Relaxed structures: amorphous SiO2/HfO2 with an oxide layer of 75% Rb and 25% Ba

Each slab has the added oxide between SiO2 below and HfO2 above. Learned potentials melted, quenched and relaxed it. DFT then relaxed only its middle, for up to 12 steps.

A slab (Ba2Hf24O101Rb6Si24), relaxed in r2SCAN:
157
Lattice="10.5 0 0 0 10.5 0 0 0 30" pbc="T T F"
O 2.196 9.582 5.436
O 3.457 1.497 5.575
O 4.907 9.695 5.594
O 2.229 6.995 5.721
O 3.56 4.339 5.818
O 10.252 8.343 5.951
Si 3.481 10.419 6.006
Si 1.383 8.343 6.154
O 7.583 8.795 6.206
Si 3.714 2.834 6.505
Si 2.72 5.62 6.484
O 10.402 2.577 6.715
Si 6.082 9.27 6.671
O 9.355 0.16 6.791
O 1.267 4.969 6.805
Si 9.071 9.065 6.862
O 5.261 2.635 7.025
O 6.335 0.138 7.486
Si 0.986 3.529 7.479
O 5.471 8.047 7.534
Si 9.438 1.567 7.572
O 2.467 2.821 7.602
O 3.37 10.364 7.646
O 7.912 2.169 7.724
O 3.667 6.087 7.731
Si 6.341 1.71 7.841
O 1.453 8.596 7.76
Si 4.519 7.212 8.543
O 9.073 8.654 8.45
Si 2.511 9.425 8.664
O 0.241 3.894 8.853
O 10.253 1.353 8.965
O 9.43 6.233 9.191
O 3.45 8.221 9.254
O 6.02 1.87 9.421
O 1.928 0.002 9.699
O 5.19 6.382 9.745
Si 8.828 7.639 9.697
Si 10.047 4.923 9.946
O 7.241 7.745 9.871
Si 0.47 0.552 10.159
O 10.124 9.751 10.515
Ba 3.651 3.896 10.566
O 8.798 4.266 10.774
O 0.824 5.265 10.874
Si 6.192 7.034 10.865
Si 6.496 1.746 10.979
O 1.423 7.844 11.049
O 9.324 7.653 11.289
O 5.629 0.454 11.498
O 8.007 1.428 11.519
O 6.324 3.307 11.457
O 0.65 1.307 11.582
Si 0.114 8.602 11.575
O 6.791 5.831 11.714
O 3.186 5.94 11.778
Si 1.669 6.39 11.837
O 5.579 8.216 11.788
Si 7.559 4.379 11.918
Si 5.96 9.642 12.456
O 3.162 2.761 12.566
O 7.588 9.712 12.78
O 0.402 9.433 12.941
Si 8.039 0.782 13.043
Si 0.519 0.561 13.067
Rb 0.191 3.773 13.225
O 0.959 6.471 13.248
O 8.074 4.251 13.382
O 9.53 0.98 13.634
O 5.202 9.813 13.86
O 1.712 1.04 13.997
O 6.879 1.367 14.006
Si 2.917 2.271 14.064
Rb 3.575 5.754 14.477
Rb 9.051 6.788 14.516
O 4.263 1.59 14.697
Si 5.573 0.65 14.828
O 2.349 3.397 15.035
O 5.954 0.275 16.287
Rb 7.4 3.472 16.629
Rb 8.493 9.734 16.709
Ba 0.6 3.804 16.931
Rb 3.339 9.512 16.876
O 9.635 6.072 17.105
O 9.594 1.804 17.316
O 1.015 0.133 18.987
O 1.101 5.306 18.959
O 7.625 5.345 18.958
O 4.36 5.398 19.047
Hf 9.576 6.541 18.993
O 0.913 7.823 19.046
O 4.317 7.881 19.046
O 7.843 7.87 19.014
O 4.307 0.134 19.091
O 7.78 0.153 19.052
O 4.34 2.594 19.136
Hf 9.591 1.417 19.239
O 0.981 2.646 19.176
O 7.707 2.63 19.169
Hf 6.077 1.287 19.538
Hf 6.082 6.545 19.513
Hf 2.627 6.552 19.538
Hf 2.613 1.299 19.617
O 9.607 5.134 20.523
Hf 0.853 4.031 20.636
Hf 4.359 3.979 20.626
Hf 7.849 4.02 20.596
Hf 0.809 9.212 20.555
Hf 4.351 9.226 20.623
Hf 7.929 9.217 20.575
O 9.634 10.378 20.7
O 6.078 5.138 20.948
O 6.094 10.346 20.912
O 9.602 2.664 21.017
O 2.633 5.143 20.968
O 9.604 7.88 21.012
O 2.603 10.354 20.981
O 2.63 2.626 21.136
O 6.055 2.594 21.107
O 6.094 7.845 21.053
O 2.622 7.851 21.077
O 0.853 9.018 22.738
O 4.35 9.017 22.737
O 7.852 9.018 22.739
O 0.854 3.77 22.755
O 4.353 3.769 22.757
O 7.855 3.771 22.756
O 0.855 1.247 22.946
O 4.358 1.244 22.946
O 7.857 1.247 22.947
O 0.854 6.492 22.938
O 4.355 6.492 22.94
O 7.854 6.492 22.939
Hf 2.607 2.361 23.242
Hf 6.106 2.361 23.243
Hf 9.605 2.362 23.242
Hf 2.605 7.609 23.222
Hf 6.105 7.609 23.222
Hf 9.605 7.608 23.222
Hf 0.854 5.028 24.335
Hf 4.354 5.029 24.336
Hf 7.854 5.029 24.336
Hf 0.856 10.272 24.325
Hf 4.356 10.271 24.325
Hf 7.856 10.272 24.326
O 2.603 3.736 24.711
O 6.104 3.737 24.71
O 9.603 3.736 24.711
O 2.606 8.984 24.69
O 6.103 8.983 24.689
O 9.608 8.981 24.69
O 2.606 0.922 24.762
O 6.108 0.921 24.764
O 9.606 0.921 24.764
O 2.603 6.178 24.755
O 6.104 6.179 24.757
O 9.604 6.178 24.757

A slab (Ba2Hf24O101Rb6Si24), relaxed in r2SCAN:
157
Lattice="10.5 0 0 0 10.5 0 0 0 30" pbc="T T F"
O 2.8 1.732 5.399
O 3.78 4.45 5.492
O 2.109 9.531 5.632
O 5.702 6.305 5.747
O 2.849 6.98 5.824
Si 4.111 5.93 6.143
Si 3.501 2.99 6.182
O 8.087 7.658 6.218
Si 2.239 0.499 6.33
O 0.204 7.961 6.53
Si 1.842 8.138 6.473
O 8.111 5.045 6.62
Si 7.133 6.383 6.62
O 4.866 2.257 6.672
O 9.102 10.183 6.735
O 0.777 1.049 6.757
O 8.94 2.442 7.045
Si 9.228 8.556 6.987
Si 9.775 1.052 7.344
O 2.535 3.349 7.446
O 3.264 0.193 7.611
Si 8.142 3.76 7.645
O 4.159 5.885 7.767
O 6.579 3.515 7.923
O 2.259 8.384 8.042
Si 5.511 2.351 8.146
O 6.653 6.576 8.162
O 4.837 8.443 8.176
Si 3.508 9.333 8.505
Si 5.133 6.892 8.61
O 8.918 8.432 8.578
O 6.283 1.079 8.792
O 9.939 0.973 8.964
Si 2.794 3.078 9.015
O 4.367 2.756 9.215
O 8.663 4.085 9.156
Rb 0.145 6.167 9.437
O 1.757 1.964 9.48
O 2.532 4.326 10.027
O 3.481 9.737 10.037
Si 0.374 1.531 10.195
O 5.049 6.732 10.177
Si 8.679 8.784 10.168
Si 6.791 0.804 10.319
O 7.973 10.23 10.27
Si 8.551 3.39 10.638
O 10.196 8.699 10.749
O 7.418 2.228 10.806
O 10.024 2.745 10.864
O 2.488 6.721 10.894
O 7.815 7.776 11.08
O 5.553 0.302 11.229
O 0.776 0.562 11.38
Si 2.573 5.139 11.438
Si 4.043 6.964 11.414
Si 4.205 9.929 11.499
O 8.28 4.628 11.58
O 4.292 8.396 12.059
O 4.023 5.492 12.193
O 0.136 6.67 12.291
Si 0.008 8.274 12.319
O 3.228 0.302 12.433
O 1.496 4.566 12.456
Si 1.602 0.174 12.769
Si 7.687 7.978 12.783
O 1.311 9.051 12.844
Si 8.124 4.877 13.213
O 9.193 8.637 13.188
O 6.617 8.99 13.25
O 7.65 6.431 13.344
Si 0.549 5.558 13.451
O 9.688 4.715 13.768
O 7.299 3.726 13.894
O 1.126 1.005 13.998
Rb 4.754 2.527 14.234
Ba 9.108 1.593 14.304
O 1.297 6.152 14.67
Rb 6.434 9.873 15.873
Ba 3.484 6.17 16.102
O 8.703 1.117 16.512
O 4.914 1.54 16.621
Rb 8.375 4.208 16.625
O 5.159 7.851 16.823
Rb 10.335 8.69 16.842
Rb 1.843 1.421 17.49
O 7.77 6.33 17.922
O 5.062 5.249 17.987
O 2.47 5.775 18.246
O 10.092 2.854 18.391
Hf 5.841 6.982 18.353
Hf 8.78 1.375 18.528
Hf 5.324 1.603 18.466
O 6.973 2.853 18.634
O 10.205 0.033 18.825
O 6.912 0.158 18.831
O 1.882 8.674 18.866
O 3.84 3.025 19.143
O 10.33 5.338 19.199
O 3.771 0.401 19.266
Hf 3.841 4.967 19.645
Hf 1.342 6.692 19.592
O 9.983 7.813 19.636
Hf 8.642 6.391 19.65
O 4.308 7.254 19.74
O 7.088 7.746 19.946
Hf 10.38 3.533 20.271
Hf 3.383 8.942 20.37
Hf 0.302 9.477 20.433
O 8.75 2.307 20.529
O 1.548 2.526 20.467
Hf 7.035 9.574 20.552
Hf 6.908 3.314 20.651
Hf 3.314 1.725 20.75
O 5.449 2.014 20.819
O 2.083 5.218 20.83
O 5.509 4.872 20.861
O 8.563 4.892 20.977
O 2.004 0.011 21.066
O 1.771 7.92 21.137
O 5.182 9.884 21.096
O 8.884 10.09 21.061
O 0.072 3.712 22.671
O 3.572 3.711 22.668
O 7.072 3.71 22.67
O 0.071 8.962 22.668
O 3.573 8.96 22.669
O 7.072 8.96 22.669
O 0.072 0.988 22.865
O 3.573 0.987 22.864
O 7.073 0.988 22.866
O 0.074 6.239 22.862
O 3.573 6.238 22.866
O 7.074 6.237 22.866
Hf 1.822 5.125 23.154
Hf 5.322 5.125 23.154
Hf 8.823 5.125 23.153
Hf 1.821 10.375 23.151
Hf 5.323 10.375 23.153
Hf 8.821 10.376 23.153
Hf 0.073 2.461 24.254
Hf 3.573 2.461 24.252
Hf 7.072 2.462 24.254
Hf 0.073 7.71 24.251
Hf 3.573 7.711 24.253
Hf 7.074 7.71 24.253
O 1.825 3.755 24.626
O 5.318 3.756 24.626
O 8.819 3.757 24.628
O 1.821 9.006 24.624
O 5.322 9.005 24.626
O 8.821 9.005 24.626
O 1.822 1.315 24.676
O 5.322 1.315 24.677
O 8.823 1.317 24.678
O 1.821 6.565 24.678
O 5.323 6.565 24.678
O 8.825 6.564 24.678

A slab (Ba2Hf24O101Rb6Si24), relaxed in r2SCAN:
157
Lattice="10.5 0 0 0 10.5 0 0 0 30" pbc="T T F"
O 2.996 5.014 5.323
O 5.366 3.873 5.724
O 5.246 6.572 5.664
Si 4.455 5.193 6.026
O 0.257 4.085 6.288
O 7.318 8.254 6.259
Si 1.819 4.564 6.391
O 7.016 1.911 6.463
O 10.146 8.079 6.613
Si 5.887 7.631 6.749
O 3.101 0.407 6.844
O 2.465 3.141 6.912
Si 5.922 2.995 6.984
O 4.772 8.794 7.002
O 1.563 6.036 7.054
Si 8.675 8.676 7.096
O 8.685 10.321 7.145
O 2.119 8.527 7.431
Si 8.118 1.306 7.497
Si 0.922 7.451 7.493
Si 3.167 1.871 7.592
O 9.255 2.443 7.608
Si 3.418 9.474 7.577
O 4.739 2.2 7.74
Si 10.026 3.853 7.741
O 4.248 5.209 7.684
O 6.521 4.073 8.075
O 9.201 5.213 8.142
O 6.17 6.789 8.122
O 8.483 7.932 8.522
Si 5.619 5.339 8.594
O 7.323 1.287 8.912
O 0.644 3.569 8.895
O 2.486 1.594 9.048
Si 9.276 6.598 9.04
O 0.328 7.123 8.987
O 3.622 9.763 9.18
O 0.058 1.392 9.946
O 5.547 5.215 10.193
Si 6.529 1.63 10.336
O 4.907 1.906 10.286
Si 0.76 2.813 10.296
Rb 5.538 8.097 10.429
Si 3.315 1.708 10.487
O 8.889 6.355 10.545
O 1.141 9.623 10.54
Si 2.758 9.459 10.648
Si 0.09 0.224 11.046
O 2.284 2.902 11.005
O 7.006 3.072 10.958
O 9.21 9.921 11.077
O 6.771 0.254 11.232
O 3.11 8.103 11.334
O 3.161 0.384 11.394
O 10.327 3.477 11.457
Si 6.261 4.439 11.523
O 7.595 8.171 12.024
Si 7.89 9.776 11.966
Si 8.4 6.683 12.082
O 7.245 5.532 12.182
O 0.323 1.072 12.437
O 5.126 4.154 12.606
Ba 1.551 5.719 12.574
Si 10.252 2.614 12.891
O 9.562 6.65 13.134
O 8.698 2.303 13.316
O 8.085 10.247 13.484
O 0.549 3.425 13.964
O 6.289 1.592 14.132
O 3.445 5.544 14.12
Si 7.851 1.211 14.22
Si 4.777 4.652 14.189
Rb 0.408 0.009 14.92
O 4.396 3.235 14.968
O 5.998 5.332 14.973
Si 5.223 1.884 15.362
Rb 4.571 7.872 15.398
O 4.183 0.663 15.511
O 8.451 1.069 15.673
Rb 8.929 4.211 15.664
Rb 8.626 8.174 16.208
O 2.131 8.901 16.416
Rb 2.065 4.225 16.579
O 6.088 2.172 16.703
O 1.576 1.524 16.943
Hf 2.935 0.104 16.999
O 6.717 9.742 17.127
Ba 5.944 4.935 17.547
Hf 7.582 1.066 17.656
O 9.196 2.421 17.909
O 2.798 6.571 18.121
O 10.265 7.136 18.216
Hf 1.52 8.014 18.254
O 9.432 10.4 18.257
O 5.296 7.171 18.447
O 4.239 10.213 18.47
O 1.644 10.089 18.644
Hf 0.449 1.322 18.655
O 8.274 5.232 18.753
Hf 5.985 8.982 18.873
O 3.781 3.325 19.003
O 0.633 3.361 19.112
O 7.043 2.889 19.217
O 7.045 0.253 19.495
O 7.725 8.202 19.62
Hf 9.027 3.525 19.65
Hf 9.161 6.747 19.864
Hf 3.758 6.715 19.98
O 2.396 8.271 20.081
Hf 5.36 3.08 20.16
Hf 8.782 10.015 20.156
Hf 3.15 10.229 20.218
O 1.946 1.386 20.256
Hf 2.22 3.477 20.321
O 2.337 5.364 20.447
O 9.702 1.433 20.467
O 5.098 5.047 20.608
O 10.083 8.505 20.606
O 4.812 8.644 20.608
O 4.702 1.328 20.704
O 9.94 5.042 20.673
O 8.761 3.234 22.244
O 3.523 6.745 22.248
O 8.774 6.745 22.239
O 8.76 10.257 22.242
O 3.51 3.235 22.252
O 3.509 10.256 22.253
O 0.791 3.24 22.45
O 6.039 3.24 22.448
O 0.801 6.743 22.439
O 6.049 6.744 22.436
O 0.79 10.247 22.449
O 6.038 10.247 22.448
Hf 4.922 1.494 22.739
Hf 10.174 1.493 22.732
Hf 4.934 4.993 22.73
Hf 10.187 4.992 22.726
Hf 4.934 8.494 22.732
Hf 10.186 8.494 22.724
Hf 2.266 3.24 23.839
Hf 7.517 3.24 23.832
Hf 2.272 6.742 23.833
Hf 7.524 6.743 23.824
Hf 2.264 10.245 23.84
Hf 7.517 10.246 23.831
O 3.56 1.496 24.221
O 8.811 1.495 24.212
O 3.568 4.992 24.203
O 8.819 4.992 24.194
O 3.568 8.496 24.204
O 8.819 8.497 24.193
O 1.116 1.493 24.262
O 6.369 1.495 24.261
O 1.127 4.996 24.257
O 6.379 4.998 24.252
O 1.126 8.49 24.255
O 6.38 8.491 24.254

A slab (Ba2Hf24O101Rb6Si24), relaxed in r2SCAN:
157
Lattice="10.5 0 0 0 10.5 0 0 0 30" pbc="T T F"
O 10.183 8.895 5.408
O 0.717 1.18 5.632
O 9.416 6.224 5.68
O 10.373 3.712 5.757
O 7.665 4.291 6.029
O 4.187 0.811 6.126
Si 0.645 10.102 6.104
O 5.076 3.48 6.171
Si 9.2 7.764 6.174
O 7.568 8.087 6.228
O 2.51 2.918 6.308
Si 9.216 4.729 6.333
O 2.205 9.547 6.259
Si 0.905 2.618 6.434
O 4.89 8.663 6.581
Si 3.995 2.358 6.7
O 5.842 6.102 6.739
Si 6.223 4.49 6.777
Si 3.746 9.859 6.8
Si 6.169 7.696 7.037
O 10.27 10.38 7.437
O 9.73 7.758 7.709
O 9.373 4.705 7.963
O 0.59 2.769 8.054
O 4.166 2.169 8.321
O 6.368 3.982 8.305
O 3.679 10.112 8.42
Si 9.988 9.17 8.451
O 6.127 0.39 8.602
O 6.428 7.874 8.661
Si 10.389 3.931 8.976
Si 4.596 0.791 9.083
O 0.977 9.071 9.071
O 8.571 9.499 9.128
O 0.864 5.149 9.319
Si 7.516 0.222 9.531
O 8.153 1.729 9.453
Si 6.146 4.429 9.842
O 5.513 5.898 10.024
Si 6.037 7.434 10.152
O 2.29 6.929 10.297
O 9.98 3.284 10.374
O 7.611 4.232 10.489
Si 1.42 8.301 10.477
Si 8.453 2.857 10.585
Si 1.692 5.454 10.642
O 4.5 0.791 10.654
O 2.718 4.22 10.747
O 4.885 8.428 10.723
O 5.197 3.471 10.755
O 7.287 0.005 11.144
O 7.297 7.499 11.138
O 0.142 7.955 11.444
O 2.434 9.205 11.368
Si 3.9 3.712 11.694
O 0.849 5.513 12.032
Si 3.885 8.738 11.951
O 8.293 2.266 12.055
Si 4.564 1.025 12.241
O 3.586 2.3 12.449
Si 7.536 0.888 12.517
Si 0.001 6.801 12.671
Si 7.48 7.115 12.725
O 8.93 6.331 12.765
O 5.992 1.401 12.9
O 4.022 4.801 12.87
O 3.93 7.473 12.948
O 4.225 10.063 12.876
O 6.244 6.027 13.02
Si 4.703 6.145 13.558
O 8.261 0.432 13.819
O 7.349 8.234 13.801
Rb 0.551 10.298 13.878
O 0.624 7.175 14.073
Rb 7.27 3.842 14.351
Ba 1.994 4.551 14.943
O 1.993 2.12 14.993
O 4.368 6.002 15.089
Ba 6.344 9.93 15.34
Rb 9.075 7.452 16.204
Rb 2.691 8.074 16.267
Rb 9.415 1.813 16.386
Hf 2.559 1.487 16.748
O 4.294 0.395 16.769
O 7.993 4.239 16.808
O 8.029 9.855 16.998
O 1.323 10.486 16.972
O 2.223 3.483 17.474
Rb 4.904 4.83 17.613
O 2.575 6.205 18.43
O 10.093 6.064 18.528
O 6.962 6.266 18.488
O 10.093 3.504 18.617
Hf 8.41 4.83 18.569
O 10.022 8.815 18.636
O 6.468 1.015 18.656
O 9.882 0.811 18.818
O 2.849 1.069 18.813
Hf 4.688 10.364 18.756
Hf 1.208 4.741 18.871
Hf 8.181 10.022 18.915
O 3.165 8.969 18.95
O 6.032 8.923 19.064
Hf 1.127 10.043 19.059
O 7.967 3.354 19.939
O 4.732 3.267 19.969
Hf 2.847 7.283 20.112
Hf 6.609 7.256 20.136
Hf 9.915 2.213 20.2
Hf 9.961 7.412 20.166
Hf 6.423 2.167 20.273
Hf 3.05 2.29 20.345
O 8.229 8.546 20.346
O 1.398 3.385 20.352
O 1.195 8.535 20.462
O 1.212 5.996 20.645
O 4.703 6.523 20.581
O 4.685 0.731 20.674
O 1.137 0.84 20.699
O 8.185 0.894 20.711
O 8.323 6.029 20.685
O 2.963 1.99 22.34
O 6.463 1.987 22.34
O 9.969 1.992 22.341
O 2.962 7.239 22.338
O 6.466 7.236 22.336
O 9.974 7.241 22.339
O 2.96 4.712 22.536
O 6.462 4.709 22.533
O 9.963 4.712 22.533
O 2.964 9.962 22.539
O 6.463 9.959 22.533
O 9.965 9.962 22.538
Hf 1.214 0.577 22.826
Hf 4.713 0.576 22.825
Hf 8.213 0.574 22.825
Hf 1.212 5.829 22.822
Hf 4.711 5.824 22.818
Hf 8.212 5.824 22.82
Hf 2.959 3.239 23.925
Hf 6.46 3.238 23.924
Hf 9.963 3.241 23.925
Hf 2.964 8.488 23.925
Hf 6.463 8.486 23.923
Hf 9.966 8.49 23.927
O 1.213 1.947 24.298
O 4.711 1.942 24.298
O 8.209 1.943 24.296
O 4.711 4.384 24.346
O 8.211 4.385 24.347
O 1.213 7.195 24.299
O 4.714 7.191 24.291
O 8.214 7.193 24.292
O 4.715 9.632 24.35
O 1.209 4.389 24.351
O 1.215 9.638 24.355
O 8.211 9.634 24.351

A slab (Ba2Hf24O101Rb6Si24), relaxed in r2SCAN:
157
Lattice="10.5 0 0 0 10.5 0 0 0 30" pbc="T T F"
O 1.71 0.561 5.472
O 2.025 3.406 5.599
O 8.828 3.955 5.91
O 2.77 6.049 5.862
O 9.518 6.581 5.851
O 10.242 9.147 5.945
O 4.935 7.755 5.975
O 2.35 8.626 5.979
Si 1.447 2 6.192
O 10.325 1.927 6.315
Si 1.227 9.735 6.315
O 7.623 1.511 6.42
Si 3.375 7.465 6.43
O 7.717 8.217 6.526
Si 2.111 4.739 6.575
Si 9.323 7.994 6.634
Si 8.882 2.516 6.687
Si 9.522 5.212 6.694
Si 6.15 8.318 6.946
O 5.924 9.937 7.038
O 0.576 4.932 7.074
Si 6.875 0.625 7.586
O 2.175 1.933 7.65
O 3.033 4.495 7.871
O 1.116 10.161 7.904
O 8.635 5.38 8.062
O 3.365 7.484 8.055
O 9.944 7.774 8.14
O 8.842 2.826 8.285
O 5.944 7.46 8.326
O 8.086 10.448 8.431
O 5.98 1.523 8.579
Si 1.67 0.915 8.802
Si 8.258 4.146 9.037
Si 4.543 7.228 9.145
O 6.67 3.954 9.26
Si 3.332 4.439 9.443
Si 10.435 8.075 9.642
O 2.779 0.032 9.709
Si 5.767 2.691 9.653
O 4.244 3.13 9.673
O 1.538 8.126 9.72
O 4.266 5.759 9.802
O 0.953 1.804 9.938
Si 8.369 10.161 10.037
O 9.856 9.513 10.134
O 4.201 8.385 10.219
Si 2.702 9.029 10.335
O 2.039 4.201 10.37
O 8.874 4.547 10.45
O 10.019 6.9 10.642
O 7.274 9.168 10.667
O 8.426 1.026 10.935
O 6.122 2.22 11.168
Si 1.565 2.797 11.159
Si 8.956 5.918 11.335
O 7.522 6.654 11.459
O 2.431 9.082 11.941
Si 7.453 1.761 12.042
O 2.729 2.18 12.027
O 0.271 3.126 12.081
Si 7.268 8.226 12.078
Ba 4.431 0.339 12.517
O 8.217 3.052 12.637
Rb 5.207 5.394 12.586
O 9.477 5.366 12.77
O 5.836 8.279 12.755
O 8.514 8.578 13.016
Si 9.656 3.754 13.087
O 6.95 0.853 13.233
O 2.859 6.588 13.2
Si 2.514 8.091 13.277
Ba 9.918 0.116 13.682
O 1.163 8.546 14.17
O 3.48 9.043 14.316
O 9.942 3.487 14.607
O 1.802 0.582 14.799
Rb 2.145 3.165 15.096
Si 2.102 9.584 15.145
Rb 6.782 9.24 15.175
Rb 9.706 6.853 15.28
Rb 7.492 2.479 15.604
Rb 4.297 6.8 15.784
O 9.348 9.841 16.158
O 5.884 4.601 16.285
O 2.12 9.06 16.639
O 7.526 0.696 18.131
O 3.946 3.342 18.075
O 7.88 3.388 18.12
O 7.483 8.656 18.089
Hf 9.23 9.98 18.054
O 4.264 0.616 18.194
O 0.694 3.321 18.165
Hf 5.952 4.602 18.161
O 4.089 5.837 18.249
O 0.71 5.86 18.179
O 7.832 5.883 18.164
O 4.388 8.608 18.161
O 0.717 0.351 18.265
Hf 2.607 9.905 18.397
Hf 9.472 4.53 18.633
Hf 2.413 4.504 18.681
Hf 5.939 9.834 18.725
O 9.689 8.328 19.237
Hf 7.696 7.241 19.616
O 2.309 8.345 19.609
Hf 0.661 1.86 19.691
Hf 7.692 2.044 19.694
Hf 4.181 2.053 19.676
O 5.92 3.126 19.715
Hf 0.693 7.14 19.742
Hf 4.257 7.214 19.69
O 5.983 5.936 20.045
O 2.475 0.62 20.137
O 9.372 0.645 20.075
O 2.397 3.126 20.098
O 9.476 3.164 20.07
O 5.98 8.42 20.132
O 5.946 0.672 20.23
O 2.448 5.868 20.216
O 9.445 5.902 20.195
O 0.683 1.793 21.827
O 4.19 1.789 21.833
O 7.69 1.796 21.839
O 0.689 7.039 21.824
O 4.198 7.037 21.829
O 7.705 7.044 21.832
O 0.693 4.511 22.025
O 4.195 4.51 22.029
O 7.694 4.517 22.035
O 0.691 9.765 22.017
O 4.197 9.762 22.021
O 7.695 9.766 22.028
Hf 2.442 0.377 22.306
Hf 5.945 0.38 22.319
Hf 9.443 0.385 22.313
Hf 2.444 5.623 22.311
Hf 5.945 5.628 22.318
Hf 9.447 5.632 22.314
Hf 0.69 3.04 23.417
Hf 4.19 3.039 23.421
Hf 7.692 3.046 23.425
Hf 0.695 8.293 23.407
Hf 4.196 8.291 23.411
Hf 7.7 8.294 23.417
O 2.435 1.743 23.782
O 5.938 1.746 23.795
O 9.443 1.751 23.791
O 2.442 4.187 23.845
O 5.939 4.189 23.849
O 9.444 4.194 23.846
O 2.444 6.996 23.777
O 5.95 6.997 23.788
O 9.454 7 23.79
O 2.446 9.438 23.832
O 5.945 9.438 23.841
O 9.448 9.444 23.839

A slab (Ba2Hf24O101Rb6Si24), relaxed in r2SCAN:
157
Lattice="10.5 0 0 0 10.5 0 0 0 30" pbc="T T F"
O 8.546 9.016 5.486
O 9.991 1.163 5.683
O 8.214 6.169 5.716
O 1.482 3.083 6.112
O 9.409 3.753 6.129
Si 7.879 7.685 6.25
Si 9.007 10.452 6.238
O 6.736 4.058 6.312
O 2.165 5.665 6.395
O 6.249 7.796 6.405
O 7.59 0.715 6.455
Si 10.462 2.546 6.473
Si 8.198 4.75 6.559
O 4.088 3.887 6.732
O 3.49 7.952 6.699
Si 2.477 4.132 6.88
O 5.176 10.099 6.921
Si 4.969 8.501 7.143
Si 2.273 7.023 7.293
O 0.841 7.789 7.343
Si 5.566 3.624 7.361
Si 6.334 0.602 7.473
O 9.816 9.944 7.563
O 5.664 2.043 7.673
O 8.616 7.689 7.688
O 10.492 2.224 8.055
Si 10.016 8.405 8.064
O 8.33 4.993 8.176
O 2.137 4.033 8.465
O 4.992 8.235 8.732
O 6.987 0.029 8.838
O 5.89 4.426 8.759
O 2.608 6.528 8.818
Si 1.113 2.853 9.106
Si 7.31 4.896 9.44
O 2.075 1.654 9.648
O 4.015 10.261 9.646
O 10.049 8.333 9.66
O 8.434 1.821 10.073
Si 4.68 8.852 10.125
O 6.866 6.313 10.214
Si 7.373 0.62 10.347
O 0.159 3.377 10.302
Si 2.694 0.355 10.362
Si 2.702 6.656 10.422
O 1.571 9.718 10.399
O 8.113 4.227 10.658
Si 9.171 2.997 10.934
O 3.669 7.869 10.898
Si 0.581 8.537 10.873
O 3.241 5.263 10.972
O 6.037 8.772 10.998
O 6.004 1.122 11.088
O 1.283 7.089 11.077
O 4.074 2.851 11.341
Si 6.777 7.373 11.437
O 8.207 10.197 11.37
O 3.322 0.555 11.857
Si 4.708 1.502 12.02
O 8.247 7.705 12.043
Si 3.688 4.203 12.092
O 10.408 9.056 12.231
O 9.326 2.857 12.501
Si 8.791 9.206 12.537
O 5.982 6.928 12.777
O 5.049 4.583 12.894
O 2.513 4.12 13.233
Rb 0.992 1.237 13.421
O 5.026 1.512 13.553
Ba 9.069 5.279 13.643
Si 5.066 5.993 13.719
O 3.496 6.529 13.709
O 8.561 9.627 14.024
Rb 7.559 1.653 14.257
Si 2.321 5.455 14.27
O 0.841 5.968 14.307
Rb 4.208 9.446 14.578
O 5.6 5.788 15.19
Ba 4.265 2.677 15.727
O 2.938 5 15.699
O 2.361 0.882 15.796
O 8.69 4.283 15.901
Rb 9.74 1.322 16.686
O 6.481 2.503 16.897
Hf 4.254 6.106 16.912
O 4.688 7.986 16.856
Rb 9.461 8.293 16.853
Hf 7.526 4.163 17.417
O 4.738 0.348 17.509
Rb 0.742 4.498 17.586
Hf 2.598 0.671 17.703
O 5.701 5.152 17.871
O 0.814 10.336 18.125
O 2.755 6.135 18.2
O 8.133 10.382 18.199
O 2.637 2.563 18.277
Hf 6.472 1.237 18.628
O 8.297 2.755 18.635
O 8.066 5.896 18.589
Hf 4.728 9.027 18.597
O 2.941 9.56 19.03
O 6.178 9.83 19.587
O 5.084 2.137 19.664
O 4.708 7.327 19.733
Hf 6.129 5.868 19.838
O 9.822 8.273 19.835
Hf 1.099 9.766 20.037
Hf 8.24 9.682 20.067
Hf 3.349 2.834 20.208
O 9.928 4.431 20.189
Hf 2.982 6.216 20.195
O 9.961 0.622 20.319
O 4.525 4.752 20.254
Hf 9.088 6.241 20.321
Hf 9.175 2.499 20.421
O 2.11 1.066 20.645
O 7.507 1.171 20.624
O 7.384 7.62 20.619
O 2.068 4.461 20.675
O 1.853 7.865 20.709
O 7.383 4.657 20.769
O 3.312 2.717 22.335
O 8.562 2.718 22.342
O 3.314 6.215 22.334
O 8.565 6.214 22.341
O 3.313 9.713 22.333
O 8.565 9.715 22.342
O 0.784 2.72 22.53
O 6.037 2.721 22.533
O 0.787 6.219 22.532
O 6.038 6.221 22.535
O 0.786 9.72 22.533
O 6.038 9.722 22.533
Hf 1.9 0.971 22.818
Hf 7.152 0.971 22.825
Hf 1.901 4.47 22.818
Hf 7.152 4.471 22.827
Hf 1.902 7.97 22.819
Hf 7.153 7.971 22.826
Hf 4.565 2.719 23.919
Hf 9.817 2.719 23.924
Hf 4.565 6.22 23.92
Hf 9.817 6.219 23.924
Hf 4.565 9.719 23.919
Hf 9.817 9.719 23.925
O 0.463 0.971 24.346
O 3.27 0.968 24.289
O 5.711 0.97 24.346
O 8.522 0.971 24.298
O 0.465 4.469 24.345
O 3.272 4.471 24.29
O 5.712 4.469 24.347
O 8.522 4.471 24.3
O 0.464 7.971 24.345
O 3.272 7.967 24.291
O 5.712 7.972 24.346
O 8.524 7.967 24.299
